Relaxed point defects in ZrGeO4 (I41/a)

Each is one defect in a periodic cell, named by the atoms that it adds and removes. Nearby atoms may have rearranged, and its site needn't be the most stable one. Unless it was free, the lattice is the bulk crystal's, which may come from another functional.

O in place of one Zr atom (Ge16O65Zr15, charge -3, atomic moments summing to 0.9 μB), loosely relaxed in r2SCAN:
96
Lattice="-9.7448 0 0 0 -9.7448 0 -4.8724 -4.8724 10.5954" pbc="T T T"
O -8.283 -0.337 0.049
O -1.414 -6.985 0.131
O -3.728 -0.347 0.44
O -6.067 -6.94 0.514
O -8.686 -5.242 0.52
O -3.784 -5.245 0.481
O -1.06 -2.051 0.472
O -5.94 -2.039 0.483
Ge -2.478 -1.326 1.209
Zr -4.888 -8.517 1.334
Ge -2.424 -6.136 1.283
Zr -4.9 -3.678 1.328
Zr -9.729 -3.634 1.332
Ge -7.312 -1.16 1.257
Ge -7.414 -6.144 1.37
O -10.244 -9.342 1.603
O -1.698 -9.682 2.187
O -6.493 -9.597 2.156
O -3.334 -7.384 2.184
O -6.498 -4.777 2.166
O -1.58 -4.819 2.16
O -3.276 -2.566 2.19
O -8.149 -2.452 2.164
O -8.223 -7.114 2.589
O -3.993 -9.689 3.074
O -5.686 -7.463 3.116
O -4.048 -4.793 3.107
O -10.604 -2.494 3.118
O -5.694 -2.51 3.104
O -8.779 -9.77 3.249
O -10.797 -7.296 3.174
O -8.928 -4.665 3.175
Ge -9.672 -6.143 3.87
Ge -4.899 -6.112 3.95
Ge -4.833 -10.965 3.998
Zr -7.375 -8.522 3.986
Zr -2.443 -8.465 3.996
Zr -7.27 -3.65 3.971
Zr -2.405 -3.695 3.972
Ge -9.722 -11.005 4.055
O -3.493 -11.797 4.825
O -6.153 -10.126 4.848
O -6.256 -5.311 4.784
O -10.992 -5.229 4.836
O -8.421 -11.877 4.907
O -11.017 -10.078 4.871
O -3.601 -6.918 4.869
O -8.615 -7.019 5.037
O -3.567 -4.474 5.691
O -6.095 -2.83 5.701
O -8.408 -9.406 5.82
O -3.603 -9.389 5.754
O -11.123 -7.695 5.827
O -6.192 -7.679 5.765
O -8.389 -4.492 5.787
O -11.001 -2.79 5.754
Zr -7.265 -11.003 6.627
Ge -9.728 -8.495 6.588
Ge -4.883 -8.517 6.643
Zr -12.171 -6.041 6.598
Ge -9.711 -3.656 6.647
Zr -12.163 -10.957 6.651
Zr -7.33 -6.091 6.661
Ge -4.829 -3.658 6.673
O -5.69 -5.034 7.396
O -8.905 -12.056 7.494
O -4.037 -12.02 7.458
O -10.586 -9.79 7.506
O -5.74 -9.814 7.52
O -3.991 -7.228 7.499
O -10.565 -4.989 7.464
O -8.893 -7.278 7.592
O -13.094 -4.775 8.22
O -6.414 -12.207 8.257
O -11.329 -12.143 8.414
O -13.023 -9.82 8.404
O -6.445 -7.234 8.388
O -11.376 -7.128 8.45
O -8.186 -4.882 8.393
O -8.132 -9.887 8.459
Ge -12.198 -8.496 9.25
Zr -9.795 -10.965 9.271
Zr -4.896 -11.019 9.321
Ge -7.28 -8.544 9.257
Zr -9.713 -6.065 9.273
Zr -4.828 -6.03 9.261
Ge -12.238 -13.454 9.394
Ge -7.29 -13.316 9.361
O -6.087 -4.665 9.992
O -10.776 -14.211 10.089
O -8.711 -12.544 10.115
O -10.881 -9.332 10.128
O -13.387 -12.371 10.158
O -5.971 -9.334 10.158
O -13.501 -7.718 10.163
O -8.504 -7.632 10.2

O in place of one Zr atom (Ge16O65Zr15, charge -5, atomic moments summing to 0.8 μB), loosely relaxed in r2SCAN:
96
Lattice="-9.7448 0 0 0 -9.7448 0 -4.8724 -4.8724 10.5954" pbc="T T T"
O -1.409 -6.963 0.107
O -8.304 -0.346 0.093
O -1.081 -2.099 0.382
O -3.698 -0.357 0.371
O -6.033 -6.96 0.505
O -8.699 -5.257 0.518
O -3.745 -5.301 0.506
O -5.96 -2.045 0.495
Zr -4.829 -8.55 1.287
Ge -7.394 -6.146 1.34
Zr -4.866 -3.686 1.338
Zr -9.748 -3.622 1.291
Ge -7.327 -1.146 1.315
Ge -2.355 -6.178 1.36
Ge -2.327 -1.148 1.354
O -1.142 -9.404 1.58
O -6.375 -9.618 2.132
O -1.592 -4.748 2.123
O -8.13 -2.529 2.126
O -3.306 -7.446 2.183
O -6.487 -4.808 2.184
O -3.319 -2.669 2.188
O -8.172 -7.186 2.51
O -10.952 -9.656 3.011
O -8.522 -9.901 3.116
O -3.957 -9.646 3.078
O -5.65 -7.473 3.121
O -10.87 -7.102 3.074
O -4.053 -4.833 3.115
O -8.928 -4.684 3.149
O -10.581 -2.511 3.142
O -5.715 -2.503 3.115
Ge -9.755 -10.87 3.947
Ge -4.82 -10.943 3.943
Zr -7.333 -8.495 3.926
Ge -9.731 -6.075 3.906
Zr -2.45 -3.641 3.934
Ge -4.939 -6.097 3.972
Zr -7.32 -3.623 3.951
Zr -2.437 -8.427 4.057
O -3.472 -11.724 4.811
O -6.105 -10.104 4.841
O -6.311 -5.302 4.776
O -8.482 -11.844 4.867
O -3.633 -6.865 4.907
O -11.019 -5.176 4.864
O -8.62 -7.008 4.96
O -10.821 -10.032 5.186
O -6.184 -7.663 5.743
O -3.609 -4.43 5.691
O -6.138 -2.83 5.69
O -8.359 -9.365 5.797
O -3.553 -9.349 5.779
O -11.114 -7.628 5.804
O -8.432 -4.487 5.762
O -11.093 -2.812 5.786
Ge -9.773 -8.566 6.538
Zr -7.294 -11.002 6.584
Ge -4.892 -8.519 6.627
Zr -7.371 -6.109 6.637
Zr -12.205 -5.997 6.606
Ge -9.754 -3.646 6.614
Zr -12.147 -10.964 6.703
Ge -4.887 -3.653 6.681
O -5.698 -5.08 7.351
O -8.944 -12.043 7.457
O -4.055 -12.033 7.458
O -5.736 -9.835 7.479
O -8.934 -7.291 7.515
O -4.007 -7.235 7.501
O -10.57 -4.984 7.467
O -10.611 -9.724 7.631
O -6.431 -12.227 8.22
O -13.094 -4.792 8.236
O -11.336 -12.135 8.433
O -8.112 -9.923 8.439
O -13.038 -9.833 8.413
O -6.482 -7.257 8.355
O -11.392 -7.126 8.45
O -8.172 -4.913 8.36
Ge -12.171 -8.518 9.245
Ge -7.284 -13.357 9.33
Zr -9.775 -10.964 9.302
Zr -4.911 -11.035 9.312
Ge -7.298 -8.559 9.257
Zr -9.705 -6.096 9.279
Zr -4.836 -6.081 9.262
Ge -12.244 -13.47 9.41
O -5.989 -4.618 9.893
O -10.775 -14.224 10.068
O -8.694 -12.569 10.071
O -5.954 -9.344 10.106
O -13.489 -7.741 10.138
O -8.612 -7.731 10.123
O -13.373 -12.365 10.156
O -10.917 -9.385 10.17

O in place of one Ge atom (Ge15O65Zr16, charge +2, atomic moments summing to 1.7 μB), loosely relaxed in r2SCAN:
96
Lattice="-9.7448 0 0 0 -9.7448 0 -4.8724 -4.8724 10.5954" pbc="T T T"
O -8.59 -5.221 0.428
O -3.708 -5.235 0.444
O -6.027 -2.068 0.449
O -1.134 -2.078 0.442
O -8.607 -0.372 0.43
O -3.741 -0.357 0.443
O -5.998 -6.919 0.456
O -1.119 -6.944 0.472
Zr -9.743 -8.541 1.329
Zr -4.889 -8.522 1.327
Ge -7.317 -6.089 1.325
Ge -2.428 -6.102 1.339
Zr -9.75 -3.665 1.327
Zr -4.87 -3.654 1.321
Ge -7.329 -1.224 1.336
Ge -2.451 -1.242 1.305
O -6.462 -9.668 2.197
O -1.592 -9.691 2.185
O -8.16 -7.384 2.216
O -3.283 -7.407 2.205
O -6.46 -4.783 2.181
O -1.567 -4.823 2.23
O -8.171 -2.533 2.206
O -3.282 -2.534 2.211
O -8.889 -9.69 3.064
O -4.032 -9.702 3.065
O -5.694 -7.398 3.108
O -8.889 -4.829 3.106
O -4.001 -4.813 3.094
O -10.582 -2.557 3.106
O -5.73 -2.542 3.086
O -10.592 -7.459 3.17
Zr -2.485 -8.597 3.912
Zr -7.292 -8.522 3.946
Ge -9.756 -10.968 3.952
Ge -4.884 -10.994 3.953
Ge -9.726 -6.132 3.994
Ge -4.827 -6.11 3.987
Zr -7.309 -3.669 3.952
Zr -2.409 -3.706 3.969
O -11.117 -10.179 4.803
O -6.144 -5.247 4.837
O -3.598 -11.856 4.85
O -8.441 -11.77 4.864
O -6.138 -10.118 4.859
O -8.435 -6.973 4.9
O -3.527 -6.974 4.881
O -11.052 -5.347 4.902
O -8.411 -9.54 5.581
O -3.588 -9.391 5.714
O -6.188 -7.701 5.742
O -8.446 -4.485 5.727
O -11.054 -2.845 5.748
O -6.187 -2.825 5.75
O -3.579 -4.522 5.751
O -10.96 -7.849 5.889
Zr -12.268 -11.023 6.55
O -10.088 -8.59 6.61
Ge -4.871 -8.534 6.61
Zr -7.278 -6.062 6.583
Ge -4.882 -3.67 6.616
Ge -9.727 -3.65 6.642
Zr -7.264 -10.991 6.659
Zr -12.211 -6.042 6.693
O -10.682 -9.579 7.302
O -4.042 -12.107 7.49
O -8.928 -12.046 7.497
O -5.712 -9.818 7.516
O -4.058 -7.22 7.506
O -10.58 -4.953 7.517
O -5.724 -4.957 7.507
O -8.802 -7.108 7.65
O -6.455 -12.083 8.42
O -11.325 -12.021 8.372
O -12.996 -9.821 8.358
O -8.19 -9.811 8.361
O -11.372 -7.163 8.413
O -6.544 -7.206 8.382
O -13.037 -4.909 8.382
O -8.183 -4.87 8.378
Ge -7.284 -13.394 9.299
Ge -12.176 -13.342 9.253
Zr -9.686 -10.994 9.312
Zr -4.857 -10.941 9.287
Ge -12.188 -8.509 9.271
Ge -7.337 -8.54 9.279
Zr -4.88 -6.089 9.287
Zr -9.769 -6.05 9.32
O -10.887 -14.194 10.142
O -10.834 -9.366 10.057
O -6.023 -9.378 10.145
O -13.499 -7.683 10.144
O -5.994 -14.253 10.158
O -13.472 -12.527 10.151
O -8.586 -12.536 10.177
O -8.605 -7.66 10.174

O in place of one Ge atom (Ge15O65Zr16, charge -2), loosely relaxed in r2SCAN:
96
Lattice="-9.7448 0 0 0 -9.7448 0 -4.8724 -4.8724 10.5954" pbc="T T T"
O -6.027 -6.941 0.441
O -3.756 -5.232 0.43
O -1.154 -2.089 0.444
O -8.607 -0.388 0.431
O -3.752 -0.377 0.442
O -1.139 -6.942 0.472
O -8.641 -5.277 0.48
O -6.016 -2.072 0.469
Zr -9.742 -8.535 1.331
Zr -4.871 -8.506 1.316
Ge -7.331 -6.123 1.345
Ge -2.449 -6.069 1.304
Zr -9.751 -3.681 1.345
Zr -4.906 -3.674 1.312
Ge -7.328 -1.233 1.348
Ge -2.438 -1.209 1.31
O -6.417 -9.719 2.226
O -1.595 -9.647 2.178
O -8.126 -7.48 2.174
O -3.266 -7.379 2.194
O -6.473 -4.827 2.216
O -1.624 -4.751 2.173
O -8.145 -2.584 2.18
O -3.321 -2.496 2.175
O -8.875 -9.751 3.009
O -3.976 -9.652 3.066
O -5.677 -7.408 3.092
O -8.938 -4.849 3.132
O -4.022 -4.787 3.096
O -5.729 -2.557 3.091
O -10.602 -2.47 3.096
O -10.559 -7.412 3.156
Ge -4.819 -10.998 3.9
Ge -9.723 -10.937 4.035
Zr -7.306 -8.621 4.012
Zr -2.419 -8.55 3.959
Ge -4.839 -6.113 3.971
Zr -7.323 -3.712 3.971
Zr -2.43 -3.618 3.967
Ge -9.745 -6.141 4.143
O -8.461 -11.915 4.82
O -3.538 -11.8 4.813
O -11.032 -10.052 4.843
O -8.267 -6.909 4.782
O -3.489 -6.913 4.846
O -11.098 -5.176 4.833
O -5.98 -10.107 4.871
O -6.12 -5.239 4.854
O -8.275 -9.527 5.536
O -6.091 -7.674 5.727
O -8.494 -4.581 5.732
O -11.006 -2.772 5.731
O -6.221 -2.832 5.741
O -3.44 -9.291 5.782
O -10.727 -7.292 5.784
O -3.589 -4.455 5.775
Zr -7.354 -10.895 6.551
Ge -4.838 -8.569 6.614
Zr -7.265 -6.124 6.573
Ge -9.743 -3.658 6.622
Ge -4.909 -3.61 6.648
Zr -12.087 -10.925 6.692
O -9.814 -7.998 6.667
Zr -12.23 -6.017 6.664
O -9.017 -7.06 7.386
O -8.852 -12.152 7.5
O -4.035 -12.066 7.502
O -5.726 -9.826 7.497
O -4.052 -7.221 7.504
O -5.728 -4.965 7.493
O -10.643 -4.909 7.524
O -10.672 -10.022 7.626
O -11.35 -12.213 8.407
O -6.422 -12.151 8.416
O -8.141 -9.877 8.375
O -13.093 -9.806 8.418
O -6.531 -7.239 8.375
O -11.404 -7.149 8.441
O -13.087 -4.961 8.417
O -8.172 -4.99 8.388
Zr -9.811 -10.937 9.196
Ge -7.344 -8.57 9.249
Ge -12.187 -8.524 9.249
Ge -12.216 -13.441 9.311
Ge -7.336 -13.417 9.258
Zr -4.9 -10.978 9.266
Zr -9.786 -6.083 9.275
Zr -4.912 -6.128 9.273
O -8.623 -12.567 10.148
O -6.032 -9.383 10.147
O -13.515 -7.704 10.144
O -8.653 -7.694 10.092
O -10.911 -14.275 10.191
O -6.037 -14.281 10.152
O -13.519 -12.57 10.153
O -10.927 -9.364 10.184

O in place of one Ge atom (Ge15O65Zr16, charge -4), loosely relaxed in r2SCAN:
96
Lattice="-9.7448 0 0 0 -9.7448 0 -4.8724 -4.8724 10.5954" pbc="T T T"
O -1.194 -6.963 0.42
O -8.546 -0.391 0.416
O -3.689 -0.36 0.439
O -6.013 -6.924 0.463
O -8.661 -5.291 0.513
O -3.756 -5.259 0.467
O -5.92 -2.072 0.474
O -1.058 -2.043 0.491
Zr -9.732 -8.537 1.314
Zr -4.875 -8.545 1.336
Ge -2.421 -6.062 1.343
Zr -9.715 -3.664 1.344
Zr -4.843 -3.652 1.306
Ge -7.273 -1.267 1.3
Ge -2.387 -1.197 1.329
Ge -7.338 -6.124 1.357
O -6.446 -9.719 2.209
O -1.615 -9.569 2.157
O -8.12 -7.485 2.183
O -3.308 -7.333 2.228
O -6.443 -4.808 2.158
O -1.602 -4.713 2.165
O -8.111 -2.578 2.171
O -3.28 -2.46 2.217
O -8.921 -9.707 3.011
O -10.578 -7.315 2.969
O -4.017 -9.638 3.061
O -5.731 -7.408 3.081
O -4 -4.754 3.081
O -5.705 -2.555 3.1
O -10.56 -2.406 3.146
O -8.901 -4.894 3.153
Ge -4.85 -10.957 3.919
Ge -4.884 -6.074 3.906
Zr -7.364 -8.6 4.008
Zr -2.396 -8.423 3.992
Zr -7.321 -3.738 3.978
Zr -2.406 -3.538 3.976
Ge -9.691 -10.844 4.167
Ge -9.823 -6.198 4.162
O -6.134 -10.151 4.825
O -11.154 -10.057 4.8
O -8.362 -6.961 4.838
O -6.156 -5.243 4.808
O -10.997 -5.007 4.825
O -3.583 -11.778 4.852
O -3.642 -6.896 4.855
O -8.491 -2.241 4.858
O -10.984 -7.31 5.403
O -8.472 -9.635 5.475
O -3.638 -9.338 5.683
O -3.54 -4.45 5.749
O -6.217 -7.716 5.771
O -8.448 -4.569 5.765
O -6.206 -2.846 5.765
O -11.038 -2.692 5.754
Zr -12.102 -6.062 6.545
Zr -12.214 -10.866 6.643
Zr -7.365 -10.922 6.555
Ge -4.893 -8.518 6.621
Ge -4.884 -3.672 6.644
Ge -9.735 -3.612 6.552
Zr -7.393 -6.174 6.695
O -11.231 -9.031 7.294
O -10.388 -10.197 7.387
O -8.872 -12.129 7.511
O -4.055 -12.086 7.494
O -5.748 -9.83 7.479
O -3.902 -7.314 7.5
O -5.68 -5.042 7.469
O -10.575 -4.886 7.466
O -8.757 -7.18 7.69
O -11.356 -12.116 8.448
O -6.433 -12.139 8.401
O -8.116 -9.904 8.422
O -6.332 -7.272 8.411
O -13.076 -4.885 8.383
O -8.111 -4.897 8.416
O -13.114 -9.912 8.474
O -11.397 -6.925 8.482
Ge -12.109 -8.498 9.013
Ge -7.326 -8.525 9.193
Zr -9.652 -6.121 9.218
Ge -12.18 -13.416 9.309
Ge -7.273 -13.387 9.323
Zr -9.737 -11.004 9.292
Zr -4.918 -10.974 9.275
Zr -4.785 -6.122 9.26
O -10.829 -9.331 9.997
O -5.954 -14.274 10.144
O -6.022 -9.365 10.14
O -13.398 -7.727 10.097
O -10.861 -14.243 10.177
O -13.497 -12.555 10.172
O -8.595 -12.561 10.19
O -8.512 -7.682 10.222

O in place of one Ge atom (Ge15O65Zr16, charge +1, atomic moments summing to 2.6 μB), loosely relaxed in r2SCAN:
96
Lattice="-9.7448 0 0 0 -9.7448 0 -4.8724 -4.8724 10.5954" pbc="T T T"
O -8.602 -5.23 0.44
O -3.716 -5.235 0.449
O -1.119 -2.071 0.449
O -8.6 -0.368 0.437
O -3.724 -0.35 0.434
O -6.002 -6.92 0.456
O -1.125 -6.947 0.469
O -6.002 -2.057 0.457
Zr -9.736 -8.538 1.334
Zr -4.885 -8.521 1.325
Ge -7.316 -6.087 1.328
Ge -2.433 -6.101 1.335
Zr -9.747 -3.663 1.324
Zr -4.867 -3.652 1.317
Ge -7.316 -1.225 1.33
Ge -2.444 -1.24 1.304
O -6.461 -9.664 2.197
O -1.579 -9.692 2.183
O -8.158 -7.381 2.221
O -3.28 -7.408 2.204
O -6.461 -4.776 2.179
O -1.566 -4.821 2.221
O -8.166 -2.526 2.206
O -3.278 -2.532 2.208
O -8.891 -9.677 3.084
O -4.018 -9.704 3.055
O -5.692 -7.4 3.105
O -8.888 -4.825 3.108
O -3.999 -4.817 3.093
O -10.576 -2.565 3.103
O -5.726 -2.542 3.086
O -10.589 -7.454 3.159
Ge -9.767 -10.964 3.949
Ge -4.87 -10.992 3.949
Zr -2.471 -8.595 3.928
Zr -7.288 -8.53 3.966
Ge -9.722 -6.133 3.992
Ge -4.832 -6.11 3.989
Zr -7.313 -3.66 3.958
Zr -2.406 -3.709 3.969
O -3.598 -11.874 4.842
O -11.13 -10.186 4.789
O -6.123 -10.125 4.85
O -6.149 -5.238 4.827
O -8.444 -11.75 4.864
O -8.442 -6.969 4.907
O -3.541 -6.979 4.881
O -11.055 -5.345 4.888
O -8.368 -9.503 5.621
O -3.607 -9.414 5.709
O -6.184 -7.688 5.745
O -8.446 -4.479 5.727
O -11.055 -2.851 5.746
O -3.576 -4.528 5.75
O -6.191 -2.829 5.751
O -11.099 -7.849 5.883
Zr -12.268 -11.028 6.542
Zr -7.271 -10.983 6.649
O -10.19 -8.591 6.609
Ge -4.872 -8.532 6.604
Zr -7.289 -6.059 6.596
Ge -4.883 -3.674 6.61
Ge -9.726 -3.648 6.645
Zr -12.199 -6.052 6.693
O -10.745 -9.623 7.312
O -4.047 -12.111 7.489
O -8.934 -12.039 7.494
O -5.722 -9.81 7.514
O -4.036 -7.237 7.512
O -10.576 -4.957 7.508
O -5.709 -4.969 7.502
O -8.748 -7.136 7.652
O -6.453 -12.08 8.422
O -11.331 -12.03 8.372
O -13.014 -9.825 8.37
O -8.192 -9.83 8.373
O -11.354 -7.153 8.427
O -6.524 -7.201 8.395
O -13.033 -4.916 8.392
O -8.17 -4.852 8.374
Ge -7.284 -13.383 9.305
Ge -12.173 -13.35 9.261
Zr -9.693 -10.984 9.301
Zr -4.863 -10.939 9.283
Ge -12.181 -8.507 9.253
Ge -7.341 -8.542 9.259
Zr -9.738 -6.055 9.297
Zr -4.874 -6.093 9.285
O -10.876 -14.2 10.138
O -10.841 -9.365 10.065
O -6.025 -9.374 10.141
O -13.482 -7.681 10.149
O -5.987 -14.25 10.154
O -13.471 -12.528 10.153
O -8.591 -12.527 10.178
O -8.591 -7.66 10.177

O in place of one Ge atom (Ge15O65Zr16, charge -1, atomic moments summing to 0.9 μB), loosely relaxed in r2SCAN:
96
Lattice="-9.7448 0 0 0 -9.7448 0 -4.8724 -4.8724 10.5954" pbc="T T T"
O -6.028 -6.946 0.441
O -3.751 -5.237 0.438
O -1.159 -2.076 0.434
O -8.616 -0.374 0.43
O -3.767 -0.386 0.449
O -1.131 -6.934 0.477
O -8.63 -5.25 0.463
O -6.022 -2.072 0.468
Zr -9.748 -8.531 1.326
Zr -4.872 -8.508 1.318
Ge -7.323 -6.1 1.328
Ge -2.447 -6.076 1.314
Zr -9.75 -3.658 1.329
Zr -4.897 -3.671 1.318
Ge -7.327 -1.214 1.338
Ge -2.448 -1.216 1.312
O -6.439 -9.685 2.213
O -1.598 -9.654 2.176
O -8.151 -7.425 2.187
O -3.269 -7.389 2.197
O -6.462 -4.816 2.218
O -1.595 -4.781 2.197
O -8.147 -2.553 2.182
O -3.296 -2.526 2.174
O -8.886 -9.714 3.031
O -3.99 -9.673 3.071
O -5.677 -7.403 3.101
O -8.913 -4.793 3.101
O -4.007 -4.795 3.106
O -10.596 -2.485 3.094
O -5.719 -2.543 3.086
O -10.57 -7.422 3.173
Ge -4.833 -10.997 3.937
Ge -9.732 -10.94 4.011
Zr -7.309 -8.582 3.994
Zr -2.437 -8.576 3.952
Ge -9.72 -6.096 4.025
Ge -4.826 -6.116 3.984
Zr -7.303 -3.672 3.969
Zr -2.414 -3.641 3.975
O -8.44 -11.854 4.823
O -3.544 -11.822 4.825
O -11.044 -10.078 4.841
O -8.319 -6.886 4.792
O -6.039 -10.103 4.858
O -3.474 -6.928 4.856
O -11.049 -5.236 4.861
O -6.116 -5.23 4.854
O -8.284 -9.443 5.594
O -6.095 -7.657 5.718
O -8.458 -4.538 5.736
O -11.009 -2.796 5.732
O -6.194 -2.805 5.734
O -3.476 -9.319 5.77
O -3.571 -4.476 5.776
O -10.773 -7.479 5.876
Zr -7.356 -10.899 6.575
Ge -4.848 -8.557 6.616
Zr -7.254 -6.095 6.554
Ge -9.74 -3.666 6.63
Ge -4.89 -3.61 6.63
Zr -12.097 -10.935 6.683
O -9.79 -8.115 6.658
Zr -12.225 -6.027 6.687
O -9.022 -7.176 7.36
O -8.851 -12.156 7.507
O -4.024 -12.075 7.506
O -5.729 -9.821 7.495
O -4.056 -7.214 7.501
O -10.616 -4.945 7.522
O -5.732 -4.945 7.486
O -10.667 -10.005 7.617
O -11.335 -12.21 8.398
O -6.439 -12.13 8.407
O -8.148 -9.872 8.381
O -13.091 -9.804 8.412
O -11.394 -7.171 8.445
O -6.54 -7.231 8.36
O -13.075 -4.962 8.412
O -8.179 -5.017 8.38
Ge -7.343 -13.419 9.233
Zr -9.799 -10.943 9.213
Ge -7.342 -8.561 9.247
Ge -12.219 -13.427 9.308
Zr -4.902 -10.97 9.267
Ge -12.195 -8.532 9.27
Zr -9.804 -6.076 9.299
Zr -4.92 -6.114 9.269
O -6.044 -14.267 10.138
O -8.626 -12.577 10.138
O -6.033 -9.373 10.147
O -13.517 -7.686 10.142
O -8.661 -7.693 10.083
O -10.918 -14.274 10.188
O -13.514 -12.556 10.156
O -10.927 -9.374 10.19

O in place of one Ge atom (Ge15O65Zr16, charge -3, atomic moments summing to 0.9 μB), loosely relaxed in r2SCAN:
96
Lattice="-9.7448 0 0 0 -9.7448 0 -4.8724 -4.8724 10.5954" pbc="T T T"
O -6.048 -6.954 0.434
O -1.182 -6.938 0.41
O -8.666 -5.283 0.485
O -3.809 -5.24 0.467
O -6.024 -2.073 0.456
O -1.128 -2.063 0.478
O -8.601 -0.374 0.462
O -3.758 -0.399 0.453
Zr -9.764 -8.522 1.317
Zr -4.874 -8.521 1.332
Ge -7.347 -6.131 1.337
Ge -2.471 -6.079 1.29
Zr -9.784 -3.692 1.346
Zr -4.921 -3.676 1.312
Ge -2.433 -1.209 1.332
Ge -7.33 -1.247 1.355
O -6.447 -9.718 2.231
O -1.601 -9.637 2.191
O -8.139 -7.492 2.158
O -3.293 -7.374 2.197
O -6.498 -4.831 2.217
O -1.654 -4.765 2.172
O -8.18 -2.576 2.189
O -3.326 -2.519 2.15
O -10.581 -7.357 2.999
O -8.913 -9.714 3.08
O -4.014 -9.651 3.078
O -5.739 -7.397 3.054
O -4.071 -4.773 3.1
O -10.627 -2.494 3.098
O -5.764 -2.544 3.076
O -8.962 -4.873 3.151
Ge -4.861 -10.985 3.907
Ge -4.917 -6.102 3.948
Ge -9.779 -10.957 4.026
Zr -7.322 -8.6 4.011
Zr -2.382 -8.468 4
Zr -7.374 -3.72 3.975
Zr -2.478 -3.626 3.98
Ge -9.827 -6.212 4.155
O -8.46 -11.85 4.829
O -3.582 -11.818 4.801
O -11.084 -10.094 4.842
O -8.328 -6.939 4.776
O -3.61 -6.909 4.821
O -6.184 -5.239 4.845
O -6.082 -10.136 4.863
O -11.038 -5.09 4.852
O -11.009 -7.423 5.462
O -8.328 -9.487 5.655
O -6.078 -7.666 5.675
O -8.467 -4.537 5.74
O -6.196 -2.84 5.738
O -11.014 -2.74 5.734
O -3.5 -9.33 5.775
O -3.558 -4.48 5.769
Zr -7.345 -10.974 6.592
Ge -4.85 -8.541 6.605
Zr -12.142 -6.158 6.553
Zr -7.278 -6.135 6.588
Ge -9.773 -3.674 6.602
Ge -4.872 -3.633 6.641
Zr -12.07 -10.884 6.69
O -8.319 -7.969 7.195
O -9.14 -6.862 7.298
O -8.876 -12.176 7.5
O -4.042 -12.043 7.482
O -5.776 -9.766 7.511
O -4.016 -7.237 7.496
O -5.713 -4.968 7.488
O -10.638 -4.936 7.513
O -10.646 -9.956 7.633
O -11.353 -12.195 8.399
O -6.404 -12.176 8.381
O -13.092 -9.812 8.426
O -11.367 -7.193 8.409
O -6.438 -7.196 8.428
O -13.07 -4.962 8.422
O -8.16 -4.97 8.424
O -8.064 -10.073 8.49
Ge -7.335 -8.583 9.14
Zr -9.825 -10.942 9.211
Ge -12.187 -8.518 9.245
Ge -12.22 -13.433 9.301
Ge -7.325 -13.401 9.276
Zr -4.911 -10.965 9.255
Zr -9.789 -6.062 9.288
Zr -4.866 -6.098 9.276
O -8.667 -7.721 9.991
O -13.527 -12.555 10.142
O -6.041 -9.359 10.137
O -10.912 -14.262 10.191
O -6.024 -14.268 10.161
O -8.622 -12.569 10.168
O -10.958 -9.376 10.204
O -13.495 -7.693 10.157

Zr in place of one O atom (Ge16O63Zr17, charge +2, atomic moments summing to 1.5 μB), loosely relaxed in r2SCAN:
96
Lattice="-9.7448 0 0 0 -9.7448 0 -4.8724 -4.8724 10.5954" pbc="T T T"
O -6.004 -6.952 0.425
O -1.195 -6.886 0.373
O -8.597 -5.229 0.402
O -3.729 -5.239 0.428
O -5.949 -2.055 0.447
O -1.103 -2.023 0.471
O -8.665 -0.312 0.492
O -3.668 -0.331 0.464
Zr -9.745 -8.363 1.202
Ge -7.266 -1.145 1.182
Zr -4.875 -8.525 1.278
Ge -7.286 -6.055 1.289
Ge -2.459 -6.082 1.345
Zr -9.782 -3.692 1.268
Zr -4.819 -3.636 1.313
Ge -2.366 -1.153 1.384
O -6.524 -9.628 2.205
O -8.078 -7.392 2.163
O -3.281 -7.428 2.17
O -6.411 -4.785 2.181
O -1.572 -4.803 2.188
O -3.231 -2.472 2.221
O -8.151 -2.382 2.212
O -1.507 -9.569 2.273
O -8.808 -4.767 3.028
O -4.142 -9.746 3.054
O -5.579 -7.316 3.075
O -10.578 -7.24 3.059
O -3.963 -4.76 3.076
O -10.516 -2.68 3.06
O -5.708 -2.574 3.085
Ge -9.236 -11.247 3.507
Ge -4.935 -11.031 4.02
Zr -2.786 -8.571 4.022
Zr -7.016 -8.427 3.954
Ge -4.784 -6.001 4.006
Ge -9.693 -5.938 4
Zr -7.195 -3.74 3.985
Zr -2.395 -3.589 3.978
Zr -9.861 -8.875 4.203
O -6.287 -10.187 4.824
O -8.494 -7.071 4.753
O -3.651 -11.871 4.889
O -11.356 -10.125 4.854
O -3.56 -6.898 4.914
O -6.178 -5.316 4.86
O -11.059 -5.23 4.865
O -8.377 -2.293 4.882
O -3.79 -9.395 5.734
O -8.539 -4.674 5.687
O -3.584 -4.547 5.741
O -10.939 -7.728 5.825
O -6.17 -7.697 5.79
O -6.164 -2.865 5.758
O -11.092 -2.822 5.753
O -8.621 -9.398 5.853
Zr -12.218 -10.955 6.585
Zr -7.365 -11.015 6.604
Zr -12.138 -6.091 6.641
Ge -9.76 -3.674 6.568
Ge -4.837 -3.663 6.633
Zr -7.264 -6.08 6.656
Ge -4.919 -8.514 6.789
Ge -9.769 -8.521 7.03
O -8.911 -12.141 7.475
O -4.046 -12.094 7.515
O -5.831 -9.845 7.531
O -3.974 -7.212 7.543
O -5.697 -4.962 7.516
O -10.583 -4.947 7.531
O -10.685 -9.917 7.58
O -8.82 -7.139 7.56
O -13.129 -9.739 8.348
O -11.351 -12.108 8.391
O -6.521 -12.059 8.379
O -8.306 -9.698 8.359
O -11.186 -7.359 8.362
O -6.391 -7.266 8.386
O -13 -4.988 8.412
O -8.118 -4.945 8.389
Zr -4.903 -10.953 9.229
Ge -12.183 -13.397 9.254
Ge -7.315 -13.375 9.271
Zr -9.791 -10.997 9.285
Ge -12.185 -8.547 9.284
Ge -7.318 -8.514 9.271
Zr -4.868 -6.06 9.295
Zr -9.682 -6.047 9.293
O -6.012 -14.214 10.142
O -8.658 -12.578 10.125
O -13.484 -12.518 10.1
O -6.001 -9.338 10.131
O -10.952 -14.301 10.199
O -10.902 -9.399 10.177
O -13.384 -7.595 10.197
O -8.587 -7.647 10.165
